Relaxed crystal structures

Ba2ThHfO6 (I4/m), relaxed in r2SCAN:
{"group": "I4/m", "cell": {"a": 6.11, "c": 8.79}, "sites": [["Ba", "4d", 0, 0.5, 0.25], ["Th", "2a", 0, 0, 0], ["Hf", "2b", 0, 0, 0.5], ["O", "4e", 0, 0, 0.2616], ["O", "8h", 0.2127, 0.3122, 0]]}

BaY2ThO6 (P-3m1), relaxed in r2SCAN:
{"group": "P-3m1", "cell": {"a": 3.802, "c": 12.308}, "sites": [["Th", "1a", 0, 0, 0], ["Ba", "1b", 0, 0, 0.5], ["Y", "2d", "1/3", "2/3", 0.2519], ["O", "2d", "1/3", "2/3", 0.0688], ["O", "2c", 0, 0, 0.2049], ["O", "2d", "2/3", "1/3", 0.3695]]}
